Relaxed structures from a DFT study of these cases:
- W in place of one Cu atom 1.0 Å below the Al-terminated θ-CuAl2(001) surface
- W in place of one Cu atom 3.5 Å below the Al-terminated θ-CuAl2(001) surface

They can include metastable forms, forms that only their symmetry keeps from distorting, and reference structures, such as a clean host or a free molecule. Many lattices were held, and may come from another functional. Learned potentials proposed many of the starting structures, and made any amorphous part.

A slab (48 Al, 19 Cu and 1 W atoms), relaxed in rev-vdW-DF2 with the first 24 atoms held:
68
Lattice="8.5418 0 0 0 8.5418 0 0 0 25.7" pbc="T T F"
Al 2.135 0.783 5.5
Al 5.054 2.135 5.5
Al 7.758 2.135 5.5
Al 2.135 3.488 5.5
Al 6.406 5.054 5.5
Al 0.783 6.406 5.5
Al 3.488 6.406 5.5
Al 6.406 7.758 5.5
Cu 0 0 6.717
Cu 4.271 0 6.717
Cu 0 4.271 6.717
Cu 4.271 4.271 6.717
Al 6.406 0.783 7.934
Al 0.783 2.135 7.934
Al 3.488 2.135 7.934
Al 6.406 3.488 7.934
Al 2.135 5.054 7.934
Al 5.054 6.406 7.934
Al 7.758 6.406 7.934
Al 2.135 7.758 7.934
Cu 0 0 9.15
Cu 4.271 0 9.15
Cu 0 4.271 9.15
Cu 4.271 4.271 9.15
Al 2.146 3.508 10.345
Al 6.403 5.049 10.339
Al 0.761 6.426 10.348
Al 2.122 0.794 10.357
Al 5.045 2.129 10.374
Al 7.765 2.136 10.351
Al 3.477 6.395 10.358
Al 6.407 7.772 10.361
Cu 8.536 0.033 11.572
Cu 0.008 4.274 11.562
Cu 4.284 4.269 11.565
Cu 4.244 8.527 11.564
Al 2.169 5.06 12.739
Al 7.715 6.441 12.689
Al 6.382 0.79 12.766
Al 0.79 2.128 12.788
Al 3.489 2.127 12.795
Al 6.412 3.473 12.759
Al 5.06 6.391 12.778
Al 2.095 7.779 12.779
Cu 8.488 0.061 14.041
Cu 4.308 4.224 13.994
Cu 0.026 4.282 13.962
Cu 4.223 8.513 13.98
Al 0.767 6.461 14.934
Al 6.344 7.781 15.129
Al 5.062 2.032 15.168
Al 7.821 2.221 15.249
Al 2.183 3.462 15.177
Al 6.458 5.027 15.198
Al 3.586 6.3 15.163
Al 2.071 0.696 15.274
Cu 4.414 4.137 16.466
Cu 4.099 8.386 16.484
W 0.178 4.513 16.626
Cu 8.484 8.508 16.622
Al 1.759 6.9 17.385
Al 0.891 2.133 17.503
Al 6.571 3.322 17.525
Al 6.252 0.593 17.586
Al 7.208 6.433 17.594
Al 3.816 1.992 17.678
Al 4.493 6.305 17.82
Al 2.44 4.354 17.926

A slab (48 Al, 19 Cu and 1 W atoms), relaxed in rev-vdW-DF2 with the first 24 atoms held:
68
Lattice="8.5418 0 0 0 8.5418 0 0 0 25.7" pbc="T T F"
Al 2.135 0.783 5.5
Al 5.054 2.135 5.5
Al 7.758 2.135 5.5
Al 2.135 3.488 5.5
Al 6.406 5.054 5.5
Al 0.783 6.406 5.5
Al 3.488 6.406 5.5
Al 6.406 7.758 5.5
Cu 0 0 6.717
Cu 4.271 0 6.717
Cu 0 4.271 6.717
Cu 4.271 4.271 6.717
Al 6.406 0.783 7.934
Al 0.783 2.135 7.934
Al 3.488 2.135 7.934
Al 6.406 3.488 7.934
Al 2.135 5.054 7.934
Al 5.054 6.406 7.934
Al 7.758 6.406 7.934
Al 2.135 7.758 7.934
Cu 0 0 9.15
Cu 4.271 0 9.15
Cu 0 4.271 9.15
Cu 4.271 4.271 9.15
Al 7.782 2.126 10.349
Al 2.145 3.512 10.349
Al 6.397 5.031 10.348
Al 0.76 6.416 10.348
Al 2.12 0.795 10.352
Al 5.065 2.151 10.352
Al 3.477 6.391 10.353
Al 6.422 7.748 10.353
Cu 4.271 0 11.516
Cu 0.001 0 11.577
Cu 0 4.271 11.566
Cu 4.272 4.271 11.578
Al 6.428 0.807 12.757
Al 0.772 2.121 12.778
Al 3.465 2.156 12.757
Al 6.392 3.5 12.778
Al 2.151 5.041 12.779
Al 5.079 6.386 12.756
Al 7.772 6.421 12.779
Al 2.115 7.734 12.756
Cu 4.272 -0.001 13.863
Cu 0.001 0 14.04
Cu 0.001 4.27 13.977
Cu 4.272 4.27 14.04
Al 2.145 0.75 15.11
Al 5.024 2.126 15.109
Al 3.521 6.414 15.11
Al 6.399 7.79 15.11
Al 7.781 2.123 15.226
Al 2.149 3.508 15.226
Al 6.395 5.033 15.227
Al 0.764 6.418 15.226
Cu 4.272 8.541 16.268
Cu 0.002 0 16.591
W 0.002 4.271 16.619
Cu 4.273 4.27 16.591
Al 1.073 2.153 17.608
Al 6.427 3.2 17.609
Al 2.119 5.342 17.609
Al 7.475 6.388 17.61
Al 6.292 0.381 17.678
Al 3.892 2.019 17.677
Al 4.656 6.521 17.677
Al 2.253 8.16 17.678

A slab (48 Al, 19 Cu and 1 W atoms), relaxed in rev-vdW-DF2 with the first 24 atoms held:
68
Lattice="8.5418 0 0 0 8.5418 0 0 0 25.7" pbc="T T F"
Al 2.135 0.783 5.5
Al 5.054 2.135 5.5
Al 7.758 2.135 5.5
Al 2.135 3.488 5.5
Al 6.406 5.054 5.5
Al 0.783 6.406 5.5
Al 3.488 6.406 5.5
Al 6.406 7.758 5.5
Cu 0 0 6.717
Cu 4.271 0 6.717
Cu 0 4.271 6.717
Cu 4.271 4.271 6.717
Al 6.406 0.783 7.934
Al 0.783 2.135 7.934
Al 3.488 2.135 7.934
Al 6.406 3.488 7.934
Al 2.135 5.054 7.934
Al 5.054 6.406 7.934
Al 7.758 6.406 7.934
Al 2.135 7.758 7.934
Cu 0 0 9.15
Cu 4.271 0 9.15
Cu 0 4.271 9.15
Cu 4.271 4.271 9.15
Al 2.134 0.782 10.35
Al 7.761 2.139 10.342
Al 2.137 3.475 10.345
Al 0.781 6.407 10.332
Al 5.058 2.131 10.367
Al 6.41 5.073 10.363
Al 3.476 6.416 10.359
Al 6.395 7.773 10.355
Cu 0.007 4.271 11.546
Cu 4.258 0.009 11.562
Cu 8.532 0.005 11.592
Cu 4.281 4.271 11.55
Al 3.506 2.173 12.737
Al 6.419 3.513 12.733
Al 2.183 5.055 12.675
Al 4.971 6.406 12.726
Al 6.422 0.82 12.787
Al 0.751 2.103 12.822
Al 7.718 6.433 12.775
Al 2.09 7.783 12.795
Cu 0.044 4.296 13.918
Cu 4.25 0.071 13.967
Cu 4.308 4.25 14.003
W 8.481 8.523 14.283
Al 2.23 0.933 15.03
Al 1.11 6.334 14.957
Al 6.211 7.638 15.003
Al 2.169 3.663 15.197
Al 6.41 4.939 15.18
Al 5.142 2.169 15.266
Al 7.983 2.342 15.317
Al 3.737 6.378 15.279
Cu 0.015 4.576 16.408
Cu 4.387 0.093 16.527
Cu 4.303 4.22 16.621
Cu 0.662 0.665 16.95
Al 8.05 6.985 16.959
Al 6.728 0.824 17.2
Al 3.02 2.102 17.371
Al 5.396 6.425 17.496
Al 2.399 7.551 17.467
Al 6.459 3.56 17.595
Al 2.153 4.954 17.697
Al 0.427 2.816 18.078

A slab (48 Al, 19 Cu and 1 W atoms), relaxed in rev-vdW-DF2 with the first 24 atoms held:
68
Lattice="8.5418 0 0 0 8.5418 0 0 0 25.7" pbc="T T F"
Al 2.135 0.783 5.5
Al 5.054 2.135 5.5
Al 7.758 2.135 5.5
Al 2.135 3.488 5.5
Al 6.406 5.054 5.5
Al 0.783 6.406 5.5
Al 3.488 6.406 5.5
Al 6.406 7.758 5.5
Cu 0 0 6.717
Cu 4.271 0 6.717
Cu 0 4.271 6.717
Cu 4.271 4.271 6.717
Al 6.406 0.783 7.934
Al 0.783 2.135 7.934
Al 3.488 2.135 7.934
Al 6.406 3.488 7.934
Al 2.135 5.054 7.934
Al 5.054 6.406 7.934
Al 7.758 6.406 7.934
Al 2.135 7.758 7.934
Cu 0 0 9.15
Cu 4.271 0 9.15
Cu 0 4.271 9.15
Cu 4.271 4.271 9.15
Al 5.066 2.123 10.342
Al 2.134 3.464 10.336
Al 6.42 5.068 10.348
Al 0.779 6.416 10.348
Al 3.477 6.413 10.326
Al 2.128 0.769 10.358
Al 7.776 2.133 10.365
Al 6.41 7.79 10.37
Cu 4.283 4.247 11.517
Cu 0.019 4.268 11.547
Cu 4.262 0.003 11.567
Cu 8.539 0.003 11.638
Al 2.2 5.068 12.641
Al 3.505 2.139 12.741
Al 6.438 3.491 12.681
Al 5.014 6.367 12.654
Al 6.439 0.812 12.841
Al 7.762 6.421 12.802
Al 2.081 7.814 12.843
Al 0.796 2.076 12.87
Cu 4.352 4.226 13.932
Cu 0.068 4.282 13.939
Cu 4.254 8.537 13.954
W 8.479 8.514 14.41
Al 1.127 6.276 14.911
Al 6.248 7.404 14.924
Al 2.246 3.607 15.018
Al 7.808 2.34 15.185
Al 6.436 4.745 15.178
Al 2.277 0.825 15.258
Al 4.899 2.178 15.285
Al 3.775 6.228 15.272
Cu 4.402 8.395 16.428
Cu 0.13 4.415 16.556
Al 6.659 0.589 16.987
Cu 0.489 0.958 16.996
Cu 4.227 4.108 16.984
Al 8.325 7.057 17.008
Al 5.718 6.197 17.398
Al 6.618 3.278 17.55
Al 2.226 5.611 17.454
Al 1.962 2.852 17.572
Al 2.407 8.34 17.889
Al 4.411 1.76 18.085
